Relaxed crystal structures

PdCu2Cd (P4/mmm), relaxed in r2SCAN:
{"group": "P4/mmm", "cell": {"a": 3.875, "c": 3.805}, "sites": [["Pd", "1a", 0, 0, 0], ["Cd", "1c", 0.5, 0.5, 0], ["Cu", "2e", 0, 0.5, 0.5]]}

PdAu2Zn (P4/mmm), relaxed in r2SCAN:
{"group": "P4/mmm", "cell": {"a": 3.96, "c": 4.032}, "sites": [["Pd", "1a", 0, 0, 0], ["Zn", "1c", 0.5, 0.5, 0], ["Au", "2e", 0, 0.5, 0.5]]}

PdCuAuZn (Pmmm), relaxed in PBEsol:
{"group": "Pmmm", "cell": {"a": 3.623, "b": 3.865, "c": 3.992}, "sites": [["Pd", "1a", 0, 0, 0], ["Zn", "1f", 0.5, 0.5, 0], ["Au", "1g", 0, 0.5, 0.5], ["Cu", "1d", 0.5, 0, 0.5]]}

PdAu2Hg (P4/mmm), relaxed in r2SCAN:
{"group": "P4/mmm", "cell": {"a": 4.073, "c": 4.226}, "sites": [["Pd", "1a", 0, 0, 0], ["Hg", "1c", 0.5, 0.5, 0], ["Au", "2e", 0, 0.5, 0.5]]}

Pd2HgZn (I4/mmm), relaxed in PBEsol:
{"group": "I4/mmm", "cell": {"a": 4.112, "c": 7.309}, "sites": [["Zn", "2a", 0, 0, 0], ["Hg", "2b", 0, 0, 0.5], ["Pd", "4d", 0, 0.5, 0.25]]}

PdAg2Hg (P4/mmm), relaxed in PBEsol:
{"group": "P4/mmm", "cell": {"a": 4.012, "c": 4.171}, "sites": [["Pd", "1a", 0, 0, 0], ["Hg", "1c", 0.5, 0.5, 0], ["Ag", "2e", 0, 0.5, 0.5]]}

PdAu2Cd (P4/mmm), relaxed in r2SCAN:
{"group": "P4/mmm", "cell": {"a": 4.06, "c": 4.164}, "sites": [["Pd", "1a", 0, 0, 0], ["Cd", "1c", 0.5, 0.5, 0], ["Au", "2e", 0, 0.5, 0.5]]}
